Relaxed structures from a DFT study of an O vacancy holding one H in amorphous In-Ga-Zn oxide (In:Ga:Zn = 10:1:1)

They can include metastable forms and reference structures, such as a clean host or a free molecule. Learned potentials proposed many of the starting structures, and made any amorphous part.

A periodic cell (Ga6HIn60O104Zn6, charge +1), relaxed in r2SCAN:
177
Lattice="13.3499 0 0 0 13.3499 0 0 0 13.3499" pbc="T T T"
O 11.05 8.497 0.002
O 3.598 3.503 0.136
O 7.314 3.64 0.085
In 10.362 12.847 0.328
O 9.464 5.875 0.389
O 11.659 11.109 0.424
Zn 0.575 0.507 0.6
In 7.572 1.492 0.589
O 0.348 4.065 0.703
O 6.267 9.781 0.703
In 3.991 1.464 0.922
In 12.149 2.674 1.042
In 2.216 4.999 0.977
O 0.773 9.146 0.989
O 3.978 12.585 1.077
O 1.393 12.208 1.226
O 5.655 5.44 1.423
In 12.763 7.478 1.372
Zn 0.004 10.923 1.526
O 4.237 7.971 1.721
In 10.427 9.573 1.681
O 8.713 10.553 1.718
In 5.696 11.643 1.715
O 7.201 13.147 1.845
O 5.418 2.379 2.233
Ga 9.609 6.21 2.153
O 1.221 6.692 2.205
In 2.369 8.601 2.23
O 13.199 1.317 2.32
In 6.827 4.064 2.286
O 10.196 13.208 2.356
O 10.923 3.372 2.545
O 9.153 7.947 2.504
In 7.305 9.018 2.457
O 7.994 2.349 2.61
O 11.433 6.209 2.583
O 2.854 1.532 2.708
O 3.197 4.935 2.895
O 11.975 8.941 2.936
H 8.661 5.218 3.047
In 2.805 12.499 2.995
In 4.79 6.442 3.07
In 8.62 12.032 3.177
O 2.881 10.342 3.339
O 12.822 11.712 3.296
In 11.896 0.195 3.549
In 6.403 0.986 3.549
O 6.684 10.745 3.453
O 6.584 7.39 3.566
O 4.907 12.755 3.568
In 4.033 3.139 3.686
O 0.671 3.91 3.698
In 9.616 2.496 3.885
In 12.106 4.556 3.855
In 1.222 1.921 3.979
O 5.672 4.62 4.089
In 1.666 5.811 4.134
Zn 11.605 7.425 4.225
O 3.063 7.653 4.157
O 9.826 10.855 4.52
In 11.846 10.481 4.575
O 7.651 13.07 4.788
O 2.088 13.278 4.847
O 10.408 0.876 4.911
Ga 3.301 9.345 4.875
O 12.994 6.185 4.963
In 7.991 6.911 4.995
O 5.358 1.99 5.077
O 13.024 1.156 5.193
In 5.87 11.744 5.2
O 2.768 2.626 5.364
O 8.171 2.881 5.401
O 10.907 3.687 5.358
O 10.042 6.746 5.429
O 7.805 8.797 5.728
O 11.995 8.718 5.761
O 4.742 10.012 5.823
In 6.303 3.684 5.88
Zn 3.85 0.999 5.992
O 2.14 5.455 6.107
O 2.16 9.943 6.196
In 0.689 12.927 6.346
In 9.003 0.426 6.367
O 7.39 5.484 6.441
In 8.97 10.434 6.373
O 12.729 11.304 6.36
O 4.563 12.685 6.554
In 11.883 2.153 6.707
In 9.302 4.057 6.686
Ga 10.758 7.732 6.828
In 0.325 9.399 6.855
In 0.25 5.746 6.983
In 6.221 9.001 7.036
O 6.995 11.004 7.012
In 2.899 3.792 7.101
O 4.686 7.593 7.138
O 9.911 12.053 7.344
O 4.971 4.249 7.441
In 3.517 11.098 7.42
O 9.918 2.113 7.535
O 13.123 3.722 7.475
O 7.511 0.486 7.731
O 9.944 9.096 7.712
O 12.727 0.497 7.817
O 1.017 7.608 7.761
O 11.854 6.747 7.931
O 3.759 1.893 7.954
In 5.839 6.083 8.022
O 1.875 12.331 8.089
O 9.407 5.019 8.437
In 2.982 7.777 8.521
In 11.579 11.674 8.526
O 7.204 8.14 8.725
O 12.985 9.892 8.734
In 6.693 12.243 8.74
O 7.208 3.095 8.765
O 2.142 4.734 8.8
O 2.912 9.815 9.121
In 3.173 0.238 9.233
In 5.194 2.889 9.234
O 4.67 11.896 9.17
In 8.553 1.501 9.27
In 0.487 3.62 9.481
Ga 13.266 0.725 9.603
In 10.836 5.84 9.599
In 9.039 9.212 9.589
Ga 8.204 4.429 9.748
O 4.377 6.752 9.676
In 13.077 7.894 9.696
O 6.746 5.498 9.809
O 1.588 1.541 9.872
In 1.116 10.937 9.935
O 7.817 10.925 9.98
O 10.148 0.364 10.101
O 12.9 12.358 10.104
O 12.382 2.243 10.158
O 12.7 5.352 10.22
O 10.573 10.667 10.231
O 7.155 0.284 10.398
O 1.66 7.344 10.367
O 10.981 7.831 10.439
O 4.407 1.245 10.61
In 6.453 7.434 10.594
In 2.917 5.587 10.718
Zn 9.207 12.184 10.696
O 9.06 3.032 10.752
O 4.378 3.949 10.916
In 4.152 10.592 10.881
O 9.293 5.603 11.066
O 2.542 12.005 11.079
O 5.655 9.222 11.32
O 0.182 9.499 11.306
O 1.46 4.061 11.376
Ga 5.731 0.239 11.529
In 10.864 1.779 11.489
O 8.293 8.557 11.499
In 2.809 2.473 11.626
In 11.625 10.051 11.923
O 5.545 11.841 12.05
In 9.76 7.302 12.237
In 7.25 10.483 12.159
In 13.026 4.879 12.252
O 5.853 6.61 12.376
In 1.542 8.156 12.374
O 3.18 9.451 12.511
O 8.993 11.689 12.541
In 9.19 4.104 12.639
O 11.272 3.634 12.65
In 5.347 4.646 12.845
O 2.851 6.356 12.799
O 13.219 6.847 12.81
O 2.27 1.004 13.007
O 5.734 1.286 13.019
Zn 2.636 12.268 13.004
O 12.106 0.852 13.142
O 9.448 1.389 13.121
In 4.816 8.254 13.138

A periodic cell (Ga6HIn60O104Zn6, charge +1), relaxed in HSE06:
177
Lattice="13.3499 0 0 0 13.3499 0 0 0 13.3499" pbc="T T T"
O 3.607 3.496 0.143
O 7.325 3.64 0.076
O 9.494 5.881 0.344
In 10.361 12.837 0.32
O 11.662 11.103 0.39
Zn 0.582 0.504 0.617
In 7.588 1.499 0.602
O 0.332 4.062 0.713
O 6.282 9.812 0.713
In 4.005 1.466 0.943
In 12.139 2.659 1.028
In 2.207 4.971 0.987
O 0.786 9.123 1.01
O 3.993 12.575 1.101
O 1.398 12.195 1.231
O 5.682 5.433 1.413
In 12.777 7.467 1.4
Zn 0.001 10.915 1.526
In 10.436 9.571 1.644
O 4.214 7.948 1.691
In 5.722 11.666 1.744
O 8.747 10.573 1.766
O 7.215 13.161 1.869
Ga 9.609 6.219 2.11
O 1.22 6.681 2.237
O 13.199 1.322 2.312
O 5.427 2.378 2.258
In 6.828 4.055 2.288
In 2.372 8.576 2.252
O 10.211 13.193 2.333
O 9.154 7.956 2.418
O 10.949 3.353 2.55
In 7.334 9.043 2.458
O 8 2.356 2.615
O 11.428 6.197 2.577
O 2.878 1.559 2.718
O 3.205 4.93 2.887
O 11.946 8.926 2.933
H 8.659 5.219 2.993
In 4.811 6.445 3.038
In 2.821 12.464 2.993
In 8.645 12.058 3.198
O 12.748 11.691 3.282
O 2.886 10.311 3.352
In 11.894 0.2 3.528
O 6.605 7.405 3.539
O 6.692 10.752 3.458
In 6.413 0.991 3.563
O 4.922 12.764 3.58
In 4.04 3.14 3.7
O 0.704 3.882 3.734
In 12.148 4.539 3.817
In 9.621 2.53 3.885
In 1.24 1.881 3.981
O 5.656 4.646 4.064
In 1.688 5.789 4.14
Zn 11.58 7.402 4.227
O 3.095 7.636 4.16
In 11.822 10.467 4.583
O 9.818 10.88 4.57
O 1.974 13.223 4.746
O 7.661 13.079 4.803
O 10.358 0.868 4.853
O 12.996 6.172 4.944
Ga 3.319 9.325 4.889
In 7.938 6.929 5.032
O 5.438 2.053 5.096
O 12.997 1.151 5.164
In 5.886 11.742 5.199
O 8.208 3.167 5.312
O 10.986 3.679 5.349
O 2.808 2.584 5.391
O 9.996 6.768 5.437
O 11.989 8.708 5.766
O 7.769 8.809 5.752
O 4.745 10.028 5.833
In 6.312 3.794 5.872
Zn 4.006 1.079 6.097
O 2.114 5.424 6.115
O 2.175 9.904 6.216
In 0.683 12.916 6.323
In 9.09 0.349 6.387
In 8.947 10.414 6.387
O 12.747 11.272 6.362
O 7.238 5.619 6.488
O 4.561 12.682 6.52
In 11.937 2.172 6.696
In 9.412 4.044 6.686
Ga 10.744 7.73 6.834
In 0.337 9.365 6.837
In 0.225 5.74 6.958
O 6.994 11.017 7.027
In 2.888 3.779 7.109
In 6.201 9.02 7.066
O 4.643 7.655 7.197
O 4.944 4.236 7.448
In 3.51 11.115 7.407
O 9.96 11.995 7.352
O 9.947 2.096 7.483
O 13.111 3.749 7.503
O 7.592 0.46 7.726
O 9.93 9.089 7.728
O 12.805 0.559 7.77
O 1.007 7.581 7.766
O 11.837 6.725 7.918
O 3.781 1.877 7.999
In 5.736 6.089 8.034
O 1.89 12.341 8.064
O 9.406 5.022 8.409
In 11.599 11.534 8.507
In 2.952 7.802 8.559
O 13.011 9.846 8.722
In 6.683 12.27 8.741
O 7.18 3.098 8.792
O 2.16 4.649 8.835
O 7.177 8.239 8.769
O 2.901 9.832 9.131
O 4.661 11.9 9.15
In 3.154 0.23 9.263
In 8.533 1.517 9.277
In 5.178 2.892 9.264
In 0.472 3.597 9.501
Ga 13.26 0.707 9.568
In 10.837 5.825 9.593
In 8.979 9.246 9.582
Ga 8.183 4.454 9.716
O 4.332 6.741 9.685
In 13.074 7.877 9.696
O 6.748 5.552 9.77
O 1.575 1.511 9.896
In 1.124 10.921 9.939
O 7.821 10.979 9.989
O 12.896 12.324 10.015
O 10.104 0.398 10.127
O 12.376 2.207 10.153
O 12.671 5.298 10.24
O 10.578 10.627 10.239
O 7.068 0.349 10.346
O 1.632 7.317 10.37
O 11.03 7.79 10.443
O 4.363 1.253 10.648
In 6.441 7.449 10.598
O 9.061 3.064 10.726
In 2.897 5.56 10.725
Zn 9.251 12.175 10.704
O 4.385 3.953 10.938
In 4.152 10.597 10.872
O 9.278 5.621 11.031
O 2.537 11.99 11.083
O 5.667 9.246 11.326
O 0.195 9.493 11.301
O 1.442 4.034 11.392
Ga 5.709 0.259 11.539
In 10.859 1.788 11.492
O 8.299 8.565 11.486
In 2.798 2.469 11.649
In 11.645 10.021 11.919
O 5.534 11.851 12.02
In 9.766 7.311 12.205
In 7.242 10.514 12.151
In 13.021 4.88 12.268
O 5.802 6.63 12.363
In 1.54 8.126 12.379
O 3.182 9.409 12.468
O 8.979 11.691 12.546
O 11.258 3.629 12.65
In 9.179 4.126 12.603
O 2.789 6.303 12.793
O 13.211 6.838 12.841
In 5.338 4.66 12.852
O 2.288 1.004 13.033
Zn 2.646 12.283 13.015
O 12.1 0.853 13.141
O 5.749 1.26 13.055
O 9.438 1.359 13.105
In 4.839 8.301 13.144
O 11.042 8.504 13.321

A periodic cell (Ga6HIn60O104Zn6, charge -1), relaxed in r2SCAN:
177
Lattice="13.3499 0 0 0 13.3499 0 0 0 13.3499" pbc="T T T"
O 7.376 3.715 0.021
O 3.556 3.483 0.139
O 9.905 5.85 0.227
In 10.293 12.856 0.371
O 11.68 11.183 0.46
Zn 0.566 0.464 0.603
In 7.511 1.629 0.669
O 0.319 4.074 0.718
O 6.264 9.767 0.713
In 4.005 1.433 0.911
In 12.152 2.644 1.041
In 2.2 4.989 0.988
O 0.758 9.121 1.011
O 4.005 12.555 1.064
O 1.41 12.177 1.233
In 12.71 7.442 1.387
O 5.611 5.295 1.472
In 10.403 9.556 1.603
Zn 0.004 10.907 1.558
O 4.228 7.924 1.725
O 8.719 10.586 1.729
In 5.738 11.643 1.729
O 7.235 13.162 1.842
Ga 9.477 6.074 2.015
O 5.454 2.29 2.163
O 1.194 6.673 2.211
O 9.108 7.899 2.151
In 2.362 8.565 2.241
O 13.232 1.299 2.315
In 7.301 4.504 2.318
O 10.204 13.226 2.4
In 7.325 8.98 2.459
O 10.948 3.291 2.566
O 11.339 6.201 2.599
O 2.867 1.494 2.702
O 7.972 2.429 2.658
O 3.192 4.927 2.906
O 11.927 8.943 2.913
In 2.834 12.501 2.997
In 4.822 6.397 3.074
In 8.633 12.031 3.199
O 2.896 10.328 3.325
O 12.852 11.721 3.329
In 6.432 1.015 3.547
O 6.706 10.71 3.466
In 11.92 0.214 3.567
In 4.154 3.152 3.599
O 6.619 7.353 3.581
O 4.932 12.73 3.564
O 0.646 3.917 3.678
In 12.076 4.571 3.824
In 9.599 2.484 3.911
In 1.258 1.951 3.963
O 5.749 4.608 4.091
In 1.659 5.787 4.141
Zn 11.556 7.424 4.21
O 3.05 7.645 4.168
O 9.822 10.806 4.514
In 11.848 10.479 4.572
H 8.714 5.014 4.735
O 7.646 13.047 4.792
O 10.44 0.876 4.942
O 12.986 6.185 4.947
Ga 3.322 9.339 4.866
O 2.146 13.275 4.881
O 5.35 1.972 5.071
In 8.001 6.737 5.071
O 13.072 1.166 5.192
In 5.88 11.72 5.198
O 2.804 2.663 5.297
O 10.949 3.648 5.356
O 8.131 2.639 5.531
O 10.104 6.929 5.467
O 12.11 8.745 5.744
O 7.834 8.684 5.768
O 4.77 9.971 5.821
Zn 3.834 0.973 5.95
In 6.293 3.658 5.903
O 2.122 5.446 6.123
O 2.186 9.994 6.168
In 0.711 12.936 6.349
In 8.953 0.5 6.36
In 8.948 10.419 6.357
O 12.723 11.336 6.375
In 9.27 4.086 6.565
O 7.176 5.488 6.624
O 4.585 12.665 6.553
In 11.875 2.144 6.701
Ga 10.839 7.842 6.843
In 0.379 9.442 6.861
In 0.231 5.762 6.965
In 6.246 8.924 7.047
O 6.99 10.955 7.015
In 2.825 3.737 7.089
O 4.637 7.614 7.214
O 9.877 12.081 7.308
In 3.551 11.079 7.423
O 13.135 3.721 7.471
O 4.879 4.16 7.464
O 9.926 2.137 7.555
O 10.026 9.204 7.726
O 7.481 0.471 7.753
O 12.752 0.509 7.817
O 1.023 7.623 7.753
O 3.683 1.82 7.933
O 11.877 6.773 7.936
In 5.678 6.01 8.079
O 1.877 12.291 8.098
O 9.373 4.997 8.356
In 11.55 11.666 8.483
In 2.947 7.772 8.576
O 12.989 9.894 8.727
In 6.706 12.21 8.74
O 7.15 3.055 8.803
O 2.131 4.692 8.824
O 7.249 8.177 8.784
O 2.903 9.811 9.138
In 5.132 2.84 9.229
O 4.684 11.858 9.175
In 3.158 0.197 9.252
In 8.559 1.507 9.257
In 0.449 3.62 9.494
In 10.794 5.817 9.531
Ga 13.256 0.713 9.612
In 9.049 9.216 9.587
Ga 8.165 4.431 9.681
O 4.325 6.729 9.73
In 13.04 7.914 9.688
O 6.686 5.467 9.828
O 1.584 1.508 9.912
In 1.116 10.936 9.931
O 7.809 10.908 9.999
O 10.147 0.348 10.09
O 12.884 12.342 10.1
O 12.37 2.219 10.165
O 12.629 5.316 10.231
O 10.575 10.688 10.202
O 10.95 7.819 10.346
O 7.214 0.24 10.418
O 1.6 7.326 10.384
O 4.422 1.2 10.594
In 6.521 7.395 10.634
O 9.105 3.06 10.689
Zn 9.169 12.199 10.704
In 2.881 5.556 10.756
O 4.336 3.906 10.929
In 4.168 10.568 10.892
O 9.215 5.661 10.969
O 2.555 11.987 11.082
O 5.656 9.178 11.336
O 0.167 9.531 11.311
O 1.414 4.045 11.399
Ga 5.775 0.229 11.527
In 10.84 1.739 11.5
O 8.31 8.55 11.519
In 2.783 2.454 11.634
In 11.636 10.22 11.924
O 5.572 11.825 12.042
In 9.857 7.346 12.177
In 7.262 10.445 12.177
In 12.969 4.872 12.268
O 5.853 6.564 12.406
In 1.497 8.16 12.389
In 9.225 4.164 12.541
O 3.17 9.428 12.507
O 9.074 11.582 12.527
O 11.279 3.556 12.625
O 2.813 6.363 12.812
O 13.188 6.837 12.82
In 5.371 4.57 12.892
O 2.266 0.969 13.007
O 5.743 1.325 12.972
Zn 2.649 12.242 13.012
O 9.368 1.335 13.102
In 4.798 8.211 13.137
O 12.088 0.825 13.157
O 11.117 8.605 13.253

A periodic cell (Ga6HIn60O104Zn6, charge -1), relaxed in HSE06:
177
Lattice="13.3499 0 0 0 13.3499 0 0 0 13.3499" pbc="T T T"
O 7.367 3.702 0.005
O 3.564 3.474 0.134
O 9.828 5.854 0.218
O 11.672 11.165 0.434
In 10.294 12.851 0.353
Zn 0.578 0.474 0.614
In 7.52 1.621 0.672
O 0.316 4.065 0.712
O 6.269 9.784 0.724
In 4.012 1.428 0.919
In 12.14 2.644 1.027
In 2.198 4.963 0.988
O 0.772 9.106 1.026
O 4.013 12.542 1.087
O 1.407 12.176 1.246
In 12.732 7.44 1.41
O 5.635 5.301 1.458
In 10.398 9.537 1.607
Zn 13.347 10.904 1.565
O 4.213 7.898 1.699
O 8.734 10.573 1.781
In 5.751 11.656 1.758
O 7.239 13.166 1.867
Ga 9.47 6.08 2.016
O 5.444 2.276 2.178
O 1.201 6.667 2.229
O 9.099 7.898 2.16
O 13.223 1.31 2.297
In 7.303 4.498 2.314
In 2.371 8.551 2.253
O 10.22 13.182 2.371
In 7.332 8.992 2.471
O 10.956 3.281 2.563
O 11.339 6.197 2.586
O 2.865 1.5 2.702
O 7.965 2.431 2.656
O 3.2 4.92 2.895
O 11.918 8.944 2.912
In 2.843 12.49 3.004
In 4.84 6.396 3.052
In 8.648 12.044 3.213
O 2.901 10.313 3.33
O 12.815 11.717 3.336
In 11.911 0.223 3.537
O 6.701 10.713 3.473
In 6.432 1.015 3.556
In 4.152 3.146 3.598
O 6.622 7.371 3.591
O 4.936 12.732 3.579
O 0.65 3.909 3.689
In 12.089 4.569 3.794
In 9.588 2.507 3.903
In 1.257 1.94 3.953
O 5.744 4.613 4.065
In 1.672 5.769 4.136
Zn 11.55 7.428 4.208
O 3.076 7.639 4.164
In 11.841 10.493 4.597
O 9.825 10.825 4.551
H 8.751 5.056 4.81
O 7.649 13.048 4.8
O 10.392 0.868 4.875
O 12.985 6.184 4.925
Ga 3.346 9.331 4.867
O 2.115 13.265 4.855
O 13.039 1.169 5.136
O 5.367 2.003 5.067
In 7.994 6.765 5.097
In 5.89 11.721 5.202
O 2.804 2.651 5.3
O 10.962 3.655 5.327
O 8.135 2.688 5.528
O 10.094 7.022 5.47
O 7.828 8.698 5.811
O 12.139 8.768 5.753
O 4.782 9.978 5.828
In 6.303 3.704 5.876
Zn 3.87 0.992 5.963
O 2.102 5.42 6.114
O 2.212 9.974 6.175
In 0.712 12.956 6.34
In 9.002 0.486 6.363
In 8.933 10.428 6.371
O 12.748 11.337 6.407
O 4.587 12.662 6.536
In 9.311 4.057 6.572
O 7.104 5.546 6.61
In 11.92 2.199 6.672
In 0.217 5.784 6.935
Ga 10.856 7.888 6.854
In 0.414 9.433 6.856
O 6.989 10.966 7.031
In 2.837 3.731 7.08
In 6.244 8.939 7.073
O 4.635 7.653 7.262
O 9.923 12.062 7.306
In 3.556 11.088 7.415
O 9.967 2.126 7.523
O 13.057 3.814 7.497
O 4.881 4.146 7.455
O 12.958 0.72 7.749
O 1.039 7.607 7.741
O 7.552 0.448 7.761
O 10.054 9.256 7.756
O 3.696 1.813 7.945
O 11.872 6.798 7.941
In 5.627 6.003 8.072
O 1.901 12.286 8.087
O 9.371 4.991 8.341
In 11.524 11.469 8.473
In 2.937 7.786 8.599
O 13.005 9.834 8.723
In 6.704 12.224 8.748
O 7.132 3.05 8.846
O 2.139 4.606 8.833
O 7.25 8.233 8.811
O 2.895 9.814 9.14
In 5.116 2.834 9.236
O 4.682 11.853 9.162
In 3.155 0.197 9.251
In 8.552 1.512 9.273
In 0.417 3.622 9.49
In 10.788 5.813 9.518
Ga 13.272 0.714 9.567
In 9.021 9.232 9.604
Ga 8.154 4.442 9.669
O 4.283 6.692 9.716
In 13.037 7.883 9.687
O 6.698 5.514 9.787
In 1.116 10.931 9.918
O 12.871 12.323 9.939
O 1.599 1.468 9.957
O 7.821 10.936 10.005
O 10.112 0.379 10.138
O 12.385 2.197 10.175
O 12.602 5.301 10.245
O 10.575 10.652 10.258
O 7.167 0.261 10.393
O 1.577 7.297 10.379
O 10.966 7.795 10.36
O 4.405 1.198 10.602
In 6.516 7.406 10.631
O 9.109 3.076 10.677
In 2.864 5.521 10.75
Zn 9.183 12.202 10.73
O 4.335 3.895 10.934
In 4.157 10.563 10.884
O 9.216 5.659 10.952
O 2.537 11.952 11.097
O 5.66 9.189 11.334
O 0.182 9.522 11.304
O 1.395 4.023 11.39
Ga 5.757 0.229 11.528
In 10.847 1.756 11.507
O 8.305 8.55 11.521
In 2.77 2.442 11.633
In 11.663 10.15 11.945
O 5.55 11.82 12.015
In 9.842 7.335 12.165
In 7.242 10.464 12.172
In 12.977 4.876 12.272
O 5.803 6.571 12.379
In 1.5 8.125 12.385
In 9.21 4.163 12.525
O 3.174 9.373 12.474
O 11.271 3.572 12.628
O 9.007 11.62 12.557
O 2.753 6.308 12.796
O 13.176 6.835 12.843
In 5.362 4.576 12.895
O 2.285 0.968 13.021
O 5.753 1.283 12.999
Zn 2.652 12.248 13.026
O 9.372 1.339 13.115
In 4.821 8.239 13.141
O 12.082 0.831 13.152
O 11.089 8.584 13.259

A periodic cell (Ga6HIn60O104Zn6, charge +1), relaxed in r2SCAN:
177
Lattice="13.3499 0 0 0 13.3499 0 0 0 13.3499" pbc="T T T"
O 7.301 3.67 0.133
O 3.621 3.538 0.161
In 10.328 12.821 0.34
O 11.674 11.121 0.405
O 9.469 5.864 0.458
Zn 0.571 0.518 0.591
In 7.556 1.533 0.615
O 0.335 4.032 0.702
O 6.279 9.817 0.701
In 4.008 1.498 0.937
In 2.168 5.006 0.948
O 0.731 9.135 0.971
In 12.127 2.659 1.078
O 3.98 12.616 1.077
O 1.401 12.219 1.216
In 12.715 7.444 1.373
O 5.745 5.537 1.524
Zn 0.011 10.934 1.505
O 4.169 7.952 1.716
In 10.481 9.6 1.66
O 8.815 10.685 1.7
In 5.702 11.686 1.701
O 7.205 13.173 1.856
O 5.447 2.443 2.244
O 1.19 6.693 2.221
In 2.312 8.613 2.223
O 13.223 1.312 2.329
Ga 9.488 6.144 2.274
In 6.931 4.134 2.387
O 9.145 7.997 2.364
In 7.426 9.171 2.4
O 10.215 13.274 2.36
H 6.788 6.775 2.546
O 8.002 2.337 2.642
O 10.909 3.347 2.586
O 11.381 6.215 2.618
O 2.866 1.537 2.717
O 3.123 4.89 2.872
O 11.988 8.94 2.952
In 2.805 12.515 2.989
In 4.605 6.42 3.103
In 8.659 12.108 3.203
O 6.603 7.362 3.316
O 2.86 10.346 3.322
O 12.813 11.709 3.28
O 6.71 10.78 3.443
In 11.917 0.201 3.558
In 6.403 1.009 3.561
O 4.913 12.761 3.569
In 4.034 3.141 3.697
O 0.596 3.899 3.715
In 9.613 2.467 3.93
In 12.036 4.575 3.903
In 1.219 1.935 3.985
O 5.593 4.685 4.141
In 1.597 5.77 4.135
Zn 11.633 7.432 4.238
O 3.047 7.651 4.164
O 9.822 10.818 4.492
In 11.855 10.483 4.579
O 7.648 13.082 4.805
O 10.413 0.832 4.935
In 8.133 6.735 4.869
Ga 3.297 9.361 4.856
O 2.113 13.281 4.857
O 12.991 6.177 5.013
O 5.347 1.999 5.085
O 13.036 1.149 5.209
In 5.883 11.746 5.198
O 2.761 2.627 5.369
O 8.142 2.858 5.423
O 10.887 3.65 5.405
O 10.146 6.711 5.468
O 7.777 8.648 5.569
O 12.014 8.732 5.782
O 4.76 9.994 5.786
In 6.285 3.694 5.895
Zn 3.842 0.983 5.989
O 2.16 5.436 6.087
O 2.177 9.972 6.181
In 8.962 10.32 6.313
In 9.028 0.357 6.401
O 7.408 5.47 6.432
O 12.749 11.31 6.353
In 0.708 12.93 6.355
O 4.588 12.675 6.562
In 11.885 2.136 6.728
In 9.273 4 6.736
In 0.355 9.404 6.848
Ga 10.819 7.702 6.856
In 6.242 8.919 6.945
In 0.298 5.727 7.026
O 7.022 10.922 6.969
In 2.91 3.788 7.109
O 4.679 7.556 7.117
O 9.911 11.957 7.309
In 3.538 11.087 7.424
O 13.129 3.699 7.49
O 4.977 4.258 7.472
O 9.914 2.065 7.559
O 7.521 0.437 7.745
O 1.053 7.615 7.741
O 9.884 9.014 7.69
O 12.718 0.469 7.835
O 3.763 1.893 7.956
In 5.883 6.09 8.029
O 11.908 6.751 7.993
O 1.893 12.327 8.089
O 9.415 4.992 8.471
In 3 7.769 8.521
In 11.592 11.67 8.501
O 7.17 8.088 8.697
O 12.995 9.889 8.72
In 6.704 12.186 8.721
O 7.218 3.08 8.772
O 2.108 4.756 8.784
O 2.914 9.809 9.121
In 3.18 0.237 9.238
In 5.198 2.902 9.248
O 4.683 11.877 9.171
In 8.539 1.479 9.292
In 0.485 3.598 9.496
Ga 13.261 0.711 9.625
In 10.829 5.841 9.634
In 9.05 9.167 9.59
O 4.384 6.751 9.689
In 13.072 7.902 9.687
Ga 8.205 4.412 9.784
O 6.743 5.476 9.838
O 1.587 1.534 9.875
In 1.121 10.931 9.936
O 7.819 10.879 9.962
O 10.149 0.353 10.102
O 12.9 12.339 10.114
O 12.38 2.223 10.19
O 12.681 5.306 10.24
O 10.578 10.648 10.185
O 7.166 0.233 10.404
O 1.648 7.336 10.364
O 10.959 7.831 10.452
O 4.422 1.24 10.607
In 6.438 7.419 10.606
In 2.916 5.585 10.722
Zn 9.218 12.156 10.665
O 9.035 3.017 10.795
O 4.371 3.949 10.928
In 4.147 10.587 10.884
O 9.29 5.601 11.102
O 2.548 12.014 11.073
O 5.646 9.213 11.33
O 0.173 9.492 11.296
O 1.468 4.057 11.386
Ga 5.742 0.234 11.533
In 10.846 1.764 11.513
O 8.276 8.529 11.495
In 2.832 2.482 11.628
In 11.61 10.062 11.9
In 7.25 10.479 12.129
O 5.543 11.836 12.059
In 13.002 4.843 12.258
In 9.735 7.295 12.296
O 5.849 6.619 12.414
In 1.522 8.148 12.373
O 3.164 9.45 12.508
O 9.038 11.616 12.499
O 11.25 3.611 12.68
In 9.183 4.119 12.678
O 2.849 6.361 12.8
O 13.229 6.806 12.829
In 5.362 4.673 12.931
O 2.283 1.031 13.018
O 5.734 1.29 13.02
Zn 2.645 12.302 12.996
O 9.413 1.343 13.116
O 12.091 0.848 13.165
In 4.801 8.27 13.154
O 11.071 8.508 13.329
